Relaxed structures: P-3m1 SiTe2(10-10) on F-43m GaP(111)A

2 cells of SiTe2(10-10) on 4 of GaP(111)A, with [1-21-3] along [10-1]; the film is strained by +1.5% and −1.9% in the plane and −0.6% along its normal. The learned potential PET-MAD placed the film on the substrate, for up to three pairs of terminations. DFT then relaxed up to 6 Å on each side of the interface, with the rest of the substrate held and the rest of the film rigid, and the same atoms of each slab alone.

The interface (32 Ga, 32 P, 8 Si and 16 Te atoms), relaxed in r2SCAN+rVV10:
88
Lattice="7.6854 0 0 3.8427 6.6558 0 0 0 51.2" pbc="T T F"
P 1.968 1.134 6.647
P 5.723 1.132 6.646
P 3.847 4.384 6.643
Ga 3.846 2.219 7.642
Ga 7.689 1.789 7.663
Ga 5.399 5.758 7.658
Ga 9.983 5.757 7.661
P 3.846 2.219 10.001
P 7.688 2.243 9.983
P 5.787 5.536 9.981
P 9.59 5.536 9.98
Ga 0.003 0.001 10.773
Ga 3.846 0.019 10.767
Ga 1.941 3.321 10.768
Ga 5.75 3.321 10.768
P 0 0 13.129
P 3.843 0 13.129
P 1.921 3.328 13.129
P 5.764 3.328 13.129
Ga 1.921 1.109 13.914
Ga 5.764 1.109 13.914
Ga 3.843 4.437 13.914
Ga 7.685 4.437 13.914
P 1.921 1.109 16.267
P 5.764 1.109 16.267
P 3.843 4.437 16.267
P 7.685 4.437 16.267
Ga 3.843 2.219 17.051
Ga 7.685 2.219 17.051
Ga 5.764 5.546 17.051
Ga 9.607 5.546 17.051
P 3.843 2.219 19.404
P 7.685 2.219 19.404
P 5.764 5.546 19.404
P 9.607 5.546 19.404
Ga 0 0 20.189
Ga 3.843 0 20.189
Ga 1.921 3.328 20.189
Ga 5.764 3.328 20.189
P 0 0 22.542
P 3.843 0 22.542
P 1.921 3.328 22.542
P 5.764 3.328 22.542
Ga 1.921 1.109 23.326
Ga 5.764 1.109 23.326
Ga 3.843 4.437 23.326
Ga 7.685 4.437 23.326
P 1.904 1.128 25.699
P 5.739 1.099 25.689
P 3.846 4.442 25.668
P 7.689 4.418 25.692
Ga 5.769 5.551 26.421
Ga 3.834 2.239 26.47
Ga 7.643 2.201 26.5
Ga 9.614 5.532 26.463
P 3.819 2.244 28.841
P 9.651 5.541 28.816
P 5.772 5.577 28.762
P 7.605 2.183 28.896
Ga 7.709 6.639 29.517
Ga 9.529 3.32 29.55
Ga 5.723 3.409 29.617
Ga 3.896 6.621 29.714
Te 4.095 0.416 32.047
P 3.858 6.063 32.018
Te 9.48 3.213 32.232
Te 5.335 3.954 32.331
Si 7.673 4.817 33.074
Si 0.695 1.072 33.369
Te 6.232 1.478 34.541
Te 2.291 1.23 35.354
Te 8.226 4.699 35.526
Si 7.644 2.127 36.691
Si 5.789 5.496 36.782
Te 5.365 2.998 37.739
Te 11.129 6.326 37.739
Te 9.102 3.013 38.833
Te 7.18 6.341 38.833
Si 1.004 0.621 39.916
Si 6.768 3.949 39.916
Te 6.252 1.224 40.915
Te 4.33 4.551 40.915
Te 2.12 1.699 42.187
Te 7.884 5.027 42.187
Si 7.519 1.197 43.119
Si 5.598 4.525 43.119
Te 5.962 2.509 44.63
Te 4.04 5.837 44.63

The slab of F-43m GaP(111)A alone (32 Ga and 32 P atoms), relaxed in r2SCAN+rVV10:
64
Lattice="7.6854 0 0 3.8427 6.6558 0 0 0 38.4" pbc="T T F"
P 1.968 1.134 6.878
P 5.723 1.132 6.877
P 3.847 4.384 6.874
Ga 7.689 1.789 7.893
Ga 3.846 2.219 7.873
Ga 5.399 5.758 7.889
Ga 9.983 5.757 7.892
P 3.846 2.219 10.232
P 7.688 2.243 10.213
P 5.787 5.536 10.212
P 9.59 5.536 10.211
Ga 0.003 0.001 11.003
Ga 3.846 0.019 10.998
Ga 1.941 3.321 10.999
Ga 5.75 3.321 10.999
P 0 0 13.36
P 3.843 0 13.36
P 1.921 3.328 13.36
P 5.764 3.328 13.36
Ga 1.921 1.109 14.145
Ga 5.764 1.109 14.145
Ga 3.843 4.437 14.145
Ga 7.685 4.437 14.145
P 1.921 1.109 16.498
P 5.764 1.109 16.498
P 3.843 4.437 16.498
P 7.685 4.437 16.498
Ga 3.843 2.219 17.282
Ga 7.685 2.219 17.282
Ga 5.764 5.546 17.282
Ga 9.607 5.546 17.282
P 3.843 2.219 19.635
P 7.685 2.219 19.635
P 5.764 5.546 19.635
P 9.607 5.546 19.635
Ga 0 0 20.42
Ga 3.843 0 20.42
Ga 1.921 3.328 20.42
Ga 5.764 3.328 20.42
P 0 0 22.773
P 3.843 0 22.773
P 1.921 3.328 22.773
P 5.764 3.328 22.773
Ga 1.921 1.109 23.557
Ga 5.764 1.109 23.557
Ga 3.843 4.437 23.557
Ga 7.685 4.437 23.557
P 1.865 1.141 25.923
P 5.817 1.141 25.924
P 3.841 4.437 25.882
P 7.683 4.374 25.924
Ga 3.84 2.197 26.595
Ga 5.78 5.557 26.595
Ga 9.586 5.557 26.595
Ga 7.683 2.219 27.006
P 3.838 2.239 28.929
P 5.743 5.537 28.929
P 9.62 5.537 28.929
Ga 3.838 0 29.179
P 7.68 2.219 29.571
Ga 2.136 3.455 30.035
Ga 5.54 3.455 30.035
Ga 3.839 6.403 30.036
P 3.837 4.437 31.553

The strained slab of P-3m1 SiTe2(10-10) alone (8 Si and 16 Te atoms), relaxed in r2SCAN+rVV10:
24
Lattice="7.6854 0 0 3.8427 6.6558 0 0 0 25.92" pbc="T T F"
Te 8.611 2.827 6.53
Te 4.873 0.199 6.831
Te 5.083 5.168 7.26
Si 7.568 4.814 7.78
Si 0.843 0.871 8.177
Te 6.229 0.923 9.218
Te 2.354 1.335 10.147
Te 8.098 4.672 10.268
Si 7.622 2.207 11.466
Si 5.758 5.561 11.479
Te 5.292 3.019 12.451
Te 11.056 6.347 12.451
Te 9.028 3.035 13.545
Te 7.107 6.362 13.545
Si 0.931 0.642 14.628
Si 6.695 3.97 14.628
Te 6.178 1.245 15.627
Te 4.257 4.573 15.627
Te 2.046 1.72 16.899
Te 7.811 5.048 16.899
Si 7.446 1.218 17.831
Si 5.524 4.546 17.831
Te 5.888 2.531 19.342
Te 3.967 5.859 19.342

The interface (32 Ga, 32 P, 8 Si and 16 Te atoms), relaxed in r2SCAN+rVV10:
88
Lattice="7.6854 0 0 3.8427 6.6558 0 0 0 51.84" pbc="T T F"
Ga 1.925 3.334 6.552
P 5.766 1.111 7.527
P 1.926 1.246 7.715
P 3.732 4.375 7.717
P 7.801 4.374 7.715
Ga 5.766 5.552 8.054
Ga 3.982 2.147 8.582
Ga 7.555 2.144 8.58
Ga 9.61 5.703 8.581
P 5.767 5.546 10.619
P 3.852 2.216 10.907
P 7.68 2.214 10.906
P 9.609 5.557 10.906
Ga 1.923 3.331 11.617
Ga 5.766 3.366 11.602
Ga 3.878 6.638 11.602
Ga 7.656 6.639 11.603
P 0 0 13.97
P 3.843 0 13.97
P 1.921 3.328 13.97
P 5.764 3.328 13.97
Ga 1.921 1.109 14.754
Ga 5.764 1.109 14.754
Ga 3.843 4.437 14.754
Ga 7.685 4.437 14.754
P 1.921 1.109 17.107
P 5.764 1.109 17.107
P 3.843 4.437 17.107
P 7.685 4.437 17.107
Ga 3.843 2.219 17.892
Ga 7.685 2.219 17.892
Ga 5.764 5.546 17.892
Ga 9.607 5.546 17.892
P 3.843 2.219 20.245
P 7.685 2.219 20.245
P 5.764 5.546 20.245
P 9.607 5.546 20.245
Ga 0 0 21.029
Ga 3.843 0 21.029
Ga 1.921 3.328 21.029
Ga 5.764 3.328 21.029
P 0 0 23.382
P 3.843 0 23.382
P 1.921 3.328 23.382
P 5.764 3.328 23.382
Ga 1.921 1.109 24.167
Ga 5.764 1.109 24.167
Ga 3.843 4.437 24.167
Ga 7.685 4.437 24.167
P 1.929 1.077 26.51
P 5.791 1.136 26.505
P 3.817 4.449 26.52
P 7.679 4.444 26.528
Ga 3.846 2.214 27.253
Ga 7.727 2.221 27.337
Ga 9.586 5.588 27.33
Ga 5.74 5.522 27.372
P 3.847 2.208 29.631
P 7.768 1.991 29.681
P 5.529 5.591 29.736
P 9.745 5.728 29.679
Ga 9.54 3.441 30.019
Ga 5.897 3.317 30.119
Ga 7.608 6.532 30.058
Te 2.873 4.218 32.638
Te 6.235 2.258 32.729
Te 6.89 6.516 33.206
Si 3.981 2.219 33.837
Si 8.701 4.989 34.248
Te 7.868 2.878 35.311
Te 9.825 6.166 36.176
Te 4.111 2.809 36.31
Si 3.661 0.368 37.52
Si 9.327 3.635 37.458
Te 1.265 1.148 38.485
Te 7.03 4.476 38.485
Te 5.002 1.164 39.579
Te 3.081 4.492 39.579
Si 2.668 2.099 40.662
Si 8.433 5.427 40.662
Te 7.916 2.702 41.661
Te 5.995 6.03 41.661
Te 3.784 3.177 42.933
Te 9.548 6.505 42.933
Si 9.183 2.675 43.866
Si 7.262 6.003 43.866
Te 1.862 0.66 45.377
Te 7.626 3.988 45.377

The slab of F-43m GaP(111)A alone (32 Ga and 32 P atoms), relaxed in r2SCAN+rVV10:
64
Lattice="7.6854 0 0 3.8427 6.6558 0 0 0 38.4" pbc="T T F"
Ga 1.925 3.334 7.563
P 5.766 1.111 8.538
P 1.926 1.246 8.726
P 3.732 4.375 8.729
P 7.801 4.374 8.726
Ga 5.766 5.552 9.065
Ga 3.982 2.147 9.593
Ga 7.555 2.144 9.591
Ga 9.61 5.703 9.592
P 5.767 5.546 11.63
P 3.852 2.216 11.918
P 7.68 2.214 11.917
P 9.609 5.557 11.917
Ga 1.923 3.331 12.628
Ga 5.766 3.366 12.614
Ga 3.878 6.638 12.613
Ga 7.656 6.639 12.614
P 0 0 14.981
P 3.843 0 14.981
P 1.921 3.328 14.981
P 5.764 3.328 14.981
Ga 1.921 1.109 15.765
Ga 5.764 1.109 15.765
Ga 3.843 4.437 15.765
Ga 7.685 4.437 15.765
P 1.921 1.109 18.118
P 5.764 1.109 18.118
P 3.843 4.437 18.118
P 7.685 4.437 18.118
Ga 3.843 2.219 18.903
Ga 7.685 2.219 18.903
Ga 5.764 5.546 18.903
Ga 9.607 5.546 18.903
P 3.843 2.219 21.256
P 7.685 2.219 21.256
P 5.764 5.546 21.256
P 9.607 5.546 21.256
Ga 0 0 22.04
Ga 3.843 0 22.04
Ga 1.921 3.328 22.04
Ga 5.764 3.328 22.04
P 0 0 24.394
P 3.843 0 24.394
P 1.921 3.328 24.394
P 5.764 3.328 24.394
Ga 1.921 1.109 25.178
Ga 5.764 1.109 25.178
Ga 3.843 4.437 25.178
Ga 7.685 4.437 25.178
P 1.911 1.104 27.528
P 5.772 1.104 27.527
P 3.842 4.448 27.527
P 7.685 4.438 27.539
Ga 3.841 2.219 28.265
Ga 7.684 2.209 28.364
Ga 5.754 5.551 28.363
Ga 9.614 5.552 28.364
P 3.84 2.218 30.672
P 7.682 1.971 30.754
Ga 5.904 3.409 30.823
Ga 9.461 3.409 30.822
P 5.548 5.668 30.754
P 9.818 5.668 30.755
Ga 7.683 6.49 30.822
